Relaxed surfaces of CuNa3Te4Ba4F4 (P-42m)

Miller indices refer to the conventional cell with roughly a = 6.5 Å, c = 9.8 Å. A slab's termination, or an adsorbate's site, needn't be the most stable one. Unless it was free, the lattice is the bulk crystal's, which may come from another functional.

A (112) slab (16 Ba, 4 Cu, 16 F, 12 Na and 16 Te atoms), relaxed in r2SCAN+rVV10 with the first 32 atoms held:
64
Lattice="9.1844 0 0 0 13.4364 0 0 0 27.5316" pbc="T T F"
F 2.296 2.01 11.252
F 6.888 2.01 11.252
Na 2.296 8.728 11.252
Na 6.888 8.728 11.252
Te 2.144 5.817 11.671
Te 7.041 5.817 11.671
Ba 2.3 12.892 12.006
Ba 6.884 12.892 12.006
Ba 0 2.997 12.171
Ba 4.592 2.991 12.177
Te 4.592 10.174 12.397
Te 0 9.965 12.62
F 0 0.44 12.928
F 4.592 0.44 12.928
Cu 0 7.158 12.928
Na 4.592 7.158 12.928
Na 2.296 5.589 14.604
Na 6.888 5.589 14.604
F 2.296 12.307 14.604
F 6.888 12.307 14.604
Te 2.449 2.678 15.023
Te 6.736 2.678 15.023
Ba 2.292 9.753 15.358
Ba 6.893 9.753 15.358
Ba 0 13.288 15.529
Ba 4.592 13.294 15.522
Te 0 7.035 15.749
Te 4.592 6.826 15.972
Na 0 4.019 16.28
Cu 4.592 4.019 16.28
F 0 10.738 16.28
F 4.592 10.738 16.28
Na 2.475 11.849 7.781
Na 6.709 11.849 7.781
F 2.281 5.018 7.985
F 6.903 5.018 7.985
Te 2.461 8.921 8.308
Te 6.724 8.921 8.308
Ba 2.296 2.606 8.794
Ba 6.888 2.606 8.794
Ba 0 6.188 8.824
Ba 4.592 6.174 8.789
Te 0 13.329 8.976
Te 4.592 0.01 9.099
Na 0 10.297 9.442
F 0 3.597 9.517
F 4.592 3.652 9.551
Cu 4.592 9.656 9.637
Na 2.362 2.423 17.995
Na 6.822 2.423 17.995
F 2.305 9.184 18.02
F 6.88 9.184 18.02
Te 2.206 12.909 18.604
Te 6.978 12.909 18.604
Ba 2.299 6.557 18.692
Ba 6.886 6.557 18.692
Ba 0 10.185 18.768
Ba 4.592 10.184 18.758
Cu 0 0.941 18.953
Te 4.592 3.973 18.982
Te 0 3.572 19.294
F 0 7.712 19.478
F 4.592 7.789 19.539
Na 4.592 1.026 19.962

A (110) slab (12 Ba, 3 Cu, 12 F, 9 Na and 12 Te atoms), relaxed in r2SCAN+rVV10 with the first 24 atoms held:
48
Lattice="9.1844 0 0 0 9.8073 0 0 0 29.5854" pbc="T T F"
Te 4.592 1.838 12.344
Na 2.296 0 12.497
Na 6.888 0 12.497
F 2.296 4.904 12.497
F 6.888 4.904 12.497
Ba 0 6.252 12.501
Ba 4.592 6.252 12.492
Te 0 1.838 12.649
Cu 0 0 14.793
Na 4.592 0 14.793
Ba 2.292 3.555 14.793
Ba 6.893 3.555 14.793
F 0 4.904 14.793
F 4.592 4.904 14.793
Te 2.144 7.969 14.793
Te 7.041 7.969 14.793
Te 0 1.838 16.936
Na 2.296 0 17.089
Na 6.888 0 17.089
F 2.296 4.904 17.089
F 6.888 4.904 17.089
Ba 0 6.252 17.084
Ba 4.592 6.252 17.093
Te 4.592 1.838 17.241
F 7.227 4.563 8.031
Te 3.173 1.431 8.06
Na 4.165 8.421 8.076
Ba 8.611 6.459 8.273
Na 0.624 0.256 9.599
Te 6.735 8.849 9.681
Cu 4.633 0.717 10.013
Te 2.159 7.464 10.074
Ba 6.793 3.364 10.188
F 9.005 4.825 10.22
Ba 2.393 3.792 10.255
F 4.732 4.803 10.421
F 4.732 4.803 19.165
Ba 2.393 3.792 19.33
Ba 6.793 3.364 19.398
F 9.005 4.825 19.366
Te 2.159 7.464 19.512
Cu 4.633 0.717 19.572
Te 6.735 8.849 19.905
Na 0.624 0.256 19.987
Ba 8.611 6.459 21.313
Te 3.173 1.431 21.526
Na 4.165 8.421 21.509
F 7.227 4.563 21.554

A (102) slab (12 Ba, 3 Cu, 12 F, 9 Na and 12 Te atoms), relaxed in r2SCAN+rVV10 with the first 16 atoms held:
48
Lattice="6.4944 0 0 0 16.2755 0 0 0 26.5605" pbc="T T F"
Te 4.979 14.685 11.813
Ba 4.874 6.759 12.267
Cu 0 0.727 12.367
Na 3.247 0.727 12.367
F 0 8.865 12.367
F 3.247 8.865 12.367
Ba 4.874 10.97 12.467
Te 4.979 3.044 12.92
Te 1.516 11.921 13.9
Ba 1.621 4.162 14.228
F 0 6.273 14.324
F 3.247 6.273 14.324
Na 0 14.411 14.324
Na 3.247 14.411 14.324
Ba 1.621 8.384 14.42
Te 1.516 0.625 14.747
Te 5.104 3.919 7.874
Na 3.029 6.055 8.02
Ba 4.89 11.947 8.52
F 3.406 13.977 8.497
F 6.366 13.972 8.469
Ba 4.89 16.139 8.743
Te 4.943 8.409 8.876
Cu 6.009 6.007 9.066
Te 1.514 0.814 10.033
Na 3.269 3.408 10.189
F 0.089 11.482 10.331
F 3.19 11.474 10.345
Na 0.039 3.331 10.354
Ba 1.617 9.263 10.372
Ba 1.633 13.673 10.463
Te 1.551 5.861 10.847
Te 4.949 9.417 15.799
Ba 4.839 1.519 16.225
Cu 0.328 11.329 16.185
Ba 4.872 5.876 16.306
F 3.295 3.734 16.359
F 6.415 3.743 16.37
Na 3.409 11.912 16.473
Te 4.828 14.432 16.838
Te 1.65 6.694 17.901
Ba 1.548 15.334 17.926
F 3.058 1.232 18.181
F 0.089 1.254 18.212
Ba 1.599 3.224 18.197
Na 3.048 9.345 18.321
Na 6.45 9.139 18.431
Te 1.253 11.756 18.537

A (111) slab (12 Ba, 3 Cu, 12 F, 9 Na and 12 Te atoms), relaxed in r2SCAN+rVV10 with the first 16 atoms held:
48
Lattice="9.1844 0 0 4.5922 10.8292 0 0 0 27.3449" pbc="T T F"
Ba 6.884 10.154 12.059
Ba 11.485 10.154 12.059
F 4.592 0.546 12.631
F 9.184 0.546 12.631
Na 6.888 5.961 12.631
Na 11.481 5.961 12.631
Te 4.592 7.69 13.272
Te 9.184 7.561 13.548
Te 2.144 3.323 13.931
Te 7.041 3.323 13.931
Na 4.592 4.987 14.71
Cu 9.184 4.987 14.71
F 6.888 10.402 14.71
F 11.481 10.402 14.71
Ba 4.592 0.792 15.286
Ba 9.184 0.796 15.278
Ba 2.286 1.502 8.247
Ba 6.899 1.502 8.247
Na 6.712 7.918 8.381
Na 11.657 7.918 8.381
F 4.592 2.355 8.649
F 9.184 2.523 8.576
Te 9.184 9.661 9.007
Te 4.592 9.845 9.095
Te 2.452 5.253 9.732
Te 6.733 5.253 9.732
Na 9.184 6.926 10.412
F 2.306 1.585 10.72
F 6.879 1.585 10.72
Cu 4.592 6.342 10.775
Ba 9.184 2.876 11.219
Ba 4.592 2.855 11.255
Ba 6.883 8.051 16.133
Ba 11.486 8.051 16.133
F 4.592 9.384 16.668
F 9.184 9.431 16.663
Na 2.233 4.022 16.842
Na 6.951 4.022 16.842
Te 9.184 5.788 17.375
Te 4.592 5.548 17.746
Cu 4.592 2.952 18.259
Te 2.402 1.443 18.387
Te 6.783 1.443 18.387
F 6.863 8.706 18.73
F 11.506 8.706 18.73
Na 9.184 3.277 19.146
Ba 9.184 9.637 19.112
Ba 4.592 9.675 19.114
